Relaxed structures from a DFT study of Ruddlesden-Popper Ca2TiO4; (001) film at -2% biaxial strain

They can include metastable forms, forms that only their symmetry keeps from distorting, and reference structures, such as a clean host or a free molecule. Many lattices were held, and may come from another functional. Learned potentials proposed many of the starting structures, and made any amorphous part.

A crystal, started in the Ruddlesden–Popper n = 1 structure (Ca2TiO4), loosely relaxed in PBEsol while clamped as a (001) film:
{"group": "P2_1/c", "cell": {"a": 6.567, "b": 5.285, "c": 5.285, "beta": 113.06}, "sites": [["Ca", "4e", 0.3007, 0.5117, 0.6665], ["O", "4e", 0.0248, 0.1973, 0.8147], ["O", "4e", 0.3263, 0.54, 0.1495], ["Ti", "2c", 0, 0, 0.5]]}

A crystal, started in the Ruddlesden–Popper n = 1 structure (Ca2TiO4), relaxed in PBEsol while clamped as a (001) film:
{"group": "Pbca", "cell": {"a": 5.285, "b": 5.285, "c": 12.065}, "sites": [["Ca", "8c", 0.0106, 0.524, 0.3494], ["O", "8c", 0.0422, 0.5115, 0.8367], ["O", "8c", 0.1976, 0.6975, 0.5135], ["Ti", "4b", 0, 0, 0.5]]}

A crystal, started in the Ruddlesden–Popper n = 1 structure (Ca2TiO4), relaxed in r2SCAN+rVV10 while clamped as a (001) film:
{"group": "Pbca", "cell": {"a": 5.269, "b": 5.269, "c": 12.189}, "sites": [["Ca", "8c", 0.008, 0.5146, 0.3491], ["O", "8c", 0.0286, 0.5066, 0.837], ["O", "8c", 0.1957, 0.6956, 0.5089], ["Ti", "4b", 0, 0, 0.5]]}

A crystal, started in the Ruddlesden–Popper n = 1 structure (Ca2TiO4), relaxed in LDA while clamped as a (001) film:
{"group": "Pbca", "cell": {"a": 5.229, "b": 5.229, "c": 11.963}, "sites": [["Ca", "8c", 0.0101, 0.5244, 0.3492], ["O", "8c", 0.0418, 0.5113, 0.8365], ["O", "8c", 0.1954, 0.6953, 0.5133], ["Ti", "4b", 0, 0, 0.5]]}
